Relaxed structures: Cmcm YGe(001) on Fm-3m Cu(110)

3 cells of YGe(001) on 8 of Cu(110), with [3-10] along [3-3-2]; the film is strained by +4.9% and +0.3% in the plane and −1.2% along its normal. The learned potential PET-MAD placed the film on the substrate, for up to three pairs of terminations. DFT then relaxed up to 6 Å on each side of the interface, with the rest of the substrate held and the rest of the film rigid, and the same atoms of each slab alone.

The interface (80 Cu, 18 Ge and 18 Y atoms), relaxed in r2SCAN+rVV10:
116
Lattice="-7.5718 -3.5694 0 5.0479 -7.1388 0 0 0 36" pbc="T T F"
Cu -3.782 -8.925 6.575
Cu -1.258 -8.925 6.575
Cu -6.306 -5.356 6.575
Cu -3.782 -5.356 6.575
Cu -1.258 -5.356 6.575
Cu 1.266 -5.356 6.575
Cu -3.782 -1.787 6.575
Cu -1.258 -1.787 6.575
Cu -5.044 -7.141 7.71
Cu -2.52 -7.141 7.71
Cu 0.004 -7.141 7.71
Cu 2.528 -7.141 7.71
Cu -7.568 -3.571 7.71
Cu -5.044 -3.571 7.71
Cu -2.52 -3.571 7.71
Cu 0.004 -3.571 7.71
Cu -3.781 -8.923 9.007
Cu -1.257 -8.923 9.007
Cu -6.305 -5.354 9.007
Cu -3.781 -5.354 9.007
Cu -1.257 -5.354 9.007
Cu 1.267 -5.354 9.007
Cu -3.781 -1.785 9.007
Cu -1.257 -1.785 9.007
Cu -5.046 -7.139 10.243
Cu -2.523 -7.139 10.243
Cu 0.001 -7.139 10.243
Cu 2.525 -7.139 10.243
Cu -7.57 -3.57 10.243
Cu -5.046 -3.57 10.243
Cu -2.523 -3.57 10.243
Cu 0.001 -3.57 10.243
Cu -1.262 -8.924 11.481
Cu -3.786 -5.354 11.481
Cu -1.262 -5.354 11.481
Cu 1.262 -5.354 11.481
Cu 3.786 -5.354 11.481
Cu -3.786 -1.785 11.481
Cu -1.262 -1.785 11.481
Cu 1.262 -1.785 11.481
Cu -2.524 -7.141 12.741
Cu 2.518 -7.143 12.748
Cu -5.046 -3.565 12.734
Cu 2.522 -3.585 12.72
Cu -0.009 -7.14 12.778
Cu -2.518 -3.562 12.756
Cu 0 -3.574 12.755
Cu -0.001 0 12.756
Cu -1.259 -8.933 13.999
Cu 1.253 -8.919 14.017
Cu 1.249 -5.376 14.001
Cu 3.785 -5.386 14.009
Cu -3.776 -5.347 13.951
Cu -1.258 -1.773 14.011
Cu 1.253 -1.775 13.992
Cu -1.265 -5.355 14.057
Cu 2.52 -3.571 15.149
Cu -2.513 -7.162 15.208
Cu -5.046 -3.575 15.223
Cu 2.503 -7.15 15.26
Cu -0.004 -7.126 15.347
Cu -0.001 -3.582 15.255
Cu -2.504 -3.547 15.285
Cu -0.002 -0.009 15.311
Cu -3.734 -5.296 16.384
Cu -3.746 -8.967 16.545
Cu -1.221 -8.986 16.537
Cu -1.305 -1.804 16.535
Cu 1.211 -1.793 16.498
Cu -1.256 -5.318 16.646
Cu 1.279 -5.33 16.559
Cu -3.787 -1.837 16.583
Cu -4.936 -7.066 17.509
Cu -2.441 -7.22 17.586
Cu 2.571 -7.131 17.686
Cu -5.081 -3.636 17.685
Cu -0.067 -3.531 17.73
Cu 0.099 -7.255 17.932
Cu -0.117 -1.201 18.602
Cu -3.524 -5.602 18.804
Y -2.659 -2.943 19.248
Ge -1.197 -5.826 19.411
Y -1.896 -9.16 19.502
Ge -5.513 -4.844 19.701
Y 1.574 -4.591 19.669
Ge 3.113 -7.278 19.903
Y 0.727 -7.314 21.603
Y -3.416 -6.055 21.586
Ge -0.763 -4.331 21.57
Ge -4.936 -3.085 21.553
Ge 3.518 -5.498 21.667
Y -0.02 -1.4 21.687
Y -2.704 -3.122 23.544
Y -1.831 -9.075 23.566
Ge 3.033 -7.305 23.593
Ge -1.171 -6.106 23.553
Ge -5.349 -4.93 23.593
Y 1.506 -4.323 23.558
Y 0.805 -7.241 25.526
Y -3.402 -6.051 25.526
Ge 3.476 -5.448 25.515
Ge -0.731 -4.258 25.515
Ge -4.937 -3.068 25.515
Y -0.037 -1.292 25.526
Y -1.854 -9.068 27.539
Ge 3.053 -7.277 27.496
Ge -1.154 -6.087 27.496
Ge -5.361 -4.897 27.496
Y 1.511 -4.309 27.539
Y -2.695 -3.119 27.539
Y 0.818 -7.153 29.432
Y -3.389 -5.963 29.432
Y -0.024 -1.204 29.432
Ge 3.427 -5.73 29.513
Ge -0.78 -4.54 29.513
Ge -4.986 -3.35 29.513

The strained slab of Cmcm YGe(001) alone (18 Ge and 18 Y atoms), relaxed in r2SCAN+rVV10:
36
Lattice="-7.5718 -3.5694 0 5.0479 -7.1388 0 0 0 23.04" pbc="T T F"
Ge 3.065 -7.082 6.516
Ge -1.141 -5.893 6.516
Ge -5.348 -4.703 6.516
Y -1.895 -9.252 6.644
Y 1.471 -4.493 6.644
Y -2.736 -3.303 6.644
Y 0.769 -7.344 8.529
Y -3.438 -6.154 8.529
Y -0.072 -1.395 8.529
Ge 3.431 -5.607 8.568
Ge -0.776 -4.417 8.568
Ge -4.982 -3.227 8.568
Y -1.879 -9.133 10.519
Ge 3.017 -7.38 10.534
Ge -1.19 -6.19 10.534
Ge -5.396 -5 10.534
Y 1.487 -4.374 10.519
Y -2.72 -3.184 10.519
Y 0.78 -7.313 12.486
Y -3.427 -6.123 12.486
Ge 3.451 -5.52 12.476
Ge -0.755 -4.33 12.476
Ge -4.962 -3.14 12.476
Y -0.062 -1.364 12.486
Y -1.879 -9.141 14.5
Ge 3.028 -7.349 14.457
Ge -1.179 -6.16 14.457
Ge -5.385 -4.97 14.457
Y 1.487 -4.382 14.5
Y -2.72 -3.192 14.5
Y 0.793 -7.226 16.393
Y -3.414 -6.036 16.393
Y -0.048 -1.277 16.393
Ge 3.402 -5.802 16.474
Ge -0.805 -4.612 16.474
Ge -5.011 -3.422 16.474
